Relaxed surfaces of Sc2IrGa (Fm-3m)

Miller indices refer to the conventional cell with roughly a = 6.4 Å. A slab's termination, or an adsorbate's site, needn't be the most stable one. Unless it was free, the lattice is the bulk crystal's, which may come from another functional.

A (110) slab (7 Ga, 7 Ir and 14 Sc atoms), relaxed in r2SCAN:
28
Lattice="4.63 0 0 0 6.5478 0 0 0 28.79" pbc="T T F"
Sc 2.315 1.566 7.36
Ga 0 3.274 7.422
Sc 2.315 4.982 7.36
Ir 0 0 7.803
Ga 2.315 0 9.645
Ir 2.315 3.274 9.619
Sc 0 1.655 9.799
Sc 0 4.893 9.799
Sc 2.315 1.631 12.045
Sc 2.315 4.917 12.045
Ir 0 0 12.137
Ga 0 3.274 12.167
Ga 2.315 0 14.395
Sc 0 1.613 14.395
Ir 2.315 3.274 14.395
Sc 0 4.935 14.395
Ga 0 3.274 16.623
Ir 0 0 16.653
Sc 2.315 1.631 16.745
Sc 2.315 4.917 16.745
Sc 0 1.655 18.991
Sc 0 4.893 18.991
Ga 2.315 0 19.145
Ir 2.315 3.274 19.171
Ir 0 0 20.987
Sc 2.315 1.566 21.43
Ga 0 3.274 21.368
Sc 2.315 4.982 21.43

A (111) slab (8 Ga, 8 Ir and 16 Sc atoms), relaxed in r2SCAN:
32
Lattice="4.63 0 0 0 8.0194 0 0 0 30.0215" pbc="T T F"
Ga 0 2.696 7.624
Sc 2.315 1.217 8.338
Sc 0 5.425 8.405
Ir 2.315 3.958 9.433
Ir 0 0.037 9.517
Sc 2.315 6.649 10.163
Sc 0 2.695 10.358
Ga 2.315 1.277 11.113
Ga 0 5.4 11.181
Sc 0 -0.001 12.198
Sc 2.315 4.009 12.156
Ir 2.315 6.674 13.129
Ir 0 2.679 13.191
Sc 2.315 1.323 14.032
Sc 0 5.357 14.059
Ga 0 0.026 15.035
Ga 2.315 3.983 14.986
Sc 0 2.687 15.99
Sc 2.315 6.672 15.962
Ir 2.315 1.33 16.831
Ir 0 5.355 16.893
Sc 2.315 4.01 17.823
Sc 0 0 17.866
Ga 2.315 6.629 18.841
Ga 0 2.733 18.908
Sc 2.315 1.314 19.664
Sc 0 5.38 19.859
Ir 2.315 3.973 20.505
Ir 0 0.052 20.589
Sc 2.315 6.604 21.616
Sc 0 2.793 21.684
Ga 2.315 1.314 22.398

A (331) slab (14 Ga, 14 Ir and 28 Sc atoms), relaxed in r2SCAN:
56
Lattice="4.63 0 0 0 20.1817 0 0 0 25.4152" pbc="T T F"
Ga 0 2.923 7.557
Sc 2.315 1.461 7.844
Sc 0 11.88 7.995
Sc 0 8.688 8.406
Sc 2.315 18.574 8.482
Ir 0 0.047 8.569
Ir 2.315 10.278 8.559
Ga 2.315 6.972 8.837
Sc 0 5.261 9.021
Ga 0 16.924 8.981
Sc 2.315 15.215 9.111
Ir 2.315 3.632 9.756
Ir 0 13.806 9.93
Sc 0 2.046 10.168
Sc 2.315 12.252 10.156
Ga 2.315 0.389 10.429
Ga 0 10.61 10.431
Ir 0 7.345 10.828
Sc 2.315 8.989 10.866
Ir 2.315 17.347 10.922
Sc 0 18.991 10.953
Sc 2.315 5.885 11.484
Ga 0 4.352 11.629
Sc 0 15.973 11.679
Ga 2.315 14.474 11.766
Sc 2.315 2.696 12.294
Sc 0 12.797 12.393
Ir 0 1.062 12.708
Ir 2.315 11.153 12.708
Sc 0 9.509 13.022
Sc 2.315 19.61 13.121
Ga 2.315 7.832 13.649
Sc 0 6.333 13.736
Ga 0 17.955 13.786
Sc 2.315 16.421 13.931
Sc 0 3.316 14.462
Ir 2.315 4.959 14.494
Sc 2.315 13.317 14.549
Ir 0 14.961 14.587
Ga 2.315 1.735 14.986
Ga 0 11.696 14.984
Sc 0 0.078 15.247
Sc 2.315 10.054 15.259
Ir 0 8.5 15.486
Ir 2.315 18.674 15.659
Sc 2.315 7.091 16.304
Ga 0 5.382 16.435
Sc 0 17.045 16.394
Ga 2.315 15.334 16.578
Ir 0 2.077 16.847
Sc 2.315 3.732 16.933
Ir 2.315 12.028 16.856
Sc 0 13.618 17.009
Sc 0 10.426 17.42
Sc 2.315 0.663 17.571
Ga 0 19.383 17.858

A (311) slab (14 Ga, 14 Ir and 28 Sc atoms), relaxed in r2SCAN:
56
Lattice="8.0194 0 0 2.6731 8.8658 0 0 0 28.7197" pbc="T T F"
Ga 2.573 0.08 7.725
Sc 5.344 1.001 7.899
Ir 2.685 8.83 8.024
Sc 6.39 5.062 8.07
Ga 4.064 6.512 8.185
Sc 9.294 6.856 8.84
Sc 8.196 2.291 8.949
Ir 6.673 7.505 9.38
Sc 3.035 4.056 9.503
Ir 5.574 3.09 9.603
Ga 8.22 4.72 10.216
Sc 3.914 8.398 10.234
Ga 6.564 0.457 10.294
Sc 3.89 1.136 10.742
Sc 5.435 5.631 10.924
Ir 2.612 6.195 11.226
Ir 1.368 2.069 11.446
Sc 8.067 7.202 11.816
Sc 6.705 2.799 11.945
Ga 3.9 3.546 12.142
Ga 5.52 8.058 12.582
Sc 9.336 4.428 12.841
Sc 8.007 0.013 12.901
Ir 5.324 0.741 13.348
Ir 6.683 5.323 13.479
Sc 3.962 6.005 13.718
Sc 2.71 1.63 13.917
Ga 8.019 2.418 14.36
Ga 9.356 6.851 14.36
Sc 5.31 3.206 14.802
Sc 6.731 7.697 15.002
Ir 4.01 8.379 15.241
Ir 2.695 4.095 15.372
Sc 8.032 4.823 15.818
Sc 6.702 0.408 15.878
Ga 5.172 5.644 16.138
Ga 4.119 1.29 16.578
Sc 1.314 2.037 16.775
Sc 2.626 6.5 16.903
Ir 6.651 2.767 17.274
Ir 8.081 7.507 17.494
Sc 5.258 8.071 17.796
Sc 4.129 3.7 17.978
Ga 1.455 4.379 18.425
Ga 7.819 0.116 18.503
Sc 6.778 5.303 18.486
Ir 2.445 1.746 19.117
Sc 4.985 0.78 19.216
Ir 4.02 6.197 19.34
Sc 7.843 2.545 19.77
Sc 9.418 6.845 19.88
Ga 6.629 7.189 20.535
Sc 4.302 8.64 20.649
Ir 8.008 4.871 20.696
Sc 2.675 3.834 20.821
Ga 5.446 4.756 20.995

A (111) slab (12 Ga, 12 Ir and 24 Sc atoms), relaxed in r2SCAN with the first 18 atoms held:
48
Lattice="8.0194 0 0 4.0097 6.945 0 0 0 29.0764" pbc="T T F"
Ir 2.673 0 12.175
Ir 6.683 2.315 12.175
Ir 2.673 4.63 12.175
Sc 5.346 0 13.121
Sc 1.337 2.315 13.121
Sc 5.346 4.63 13.121
Ga 0 0 14.066
Ga 4.01 2.315 14.066
Ga 8.019 4.63 14.066
Sc 2.673 0 15.011
Sc 6.683 2.315 15.011
Sc 2.673 4.63 15.011
Ir 5.346 0 15.956
Ir 1.337 2.315 15.956
Ir 5.346 4.63 15.956
Sc 0 0 16.901
Sc 4.01 2.315 16.901
Sc 8.019 4.63 16.901
Sc 5.344 0 7.482
Sc 1.338 2.317 7.482
Sc 5.347 4.628 7.482
Ir 0 0 8.563
Ir 4.01 2.315 8.558
Ir 8.019 4.63 8.558
Sc 2.674 0 9.209
Sc 6.683 2.315 9.209
Sc 2.673 4.63 9.209
Ga 5.347 0 10.23
Ga 1.336 2.314 10.23
Ga 5.346 4.631 10.23
Sc 0 0 11.234
Sc 4.01 2.315 11.23
Sc 8.019 4.63 11.23
Ga 2.686 0 18.041
Ga 6.676 2.326 18.041
Ga 2.667 4.619 18.041
Sc 5.418 0 18.906
Sc 1.301 2.253 18.906
Sc 5.311 4.692 18.906
Ir 0 0 19.461
Ir 4.01 2.315 19.511
Ir 8.019 4.63 19.511
Sc 3.205 0 20.904
Sc 6.417 2.775 20.904
Sc 2.407 4.17 20.904
Ga 6.474 0 21.655
Ga 0.773 1.338 21.655
Ga 4.782 5.607 21.655
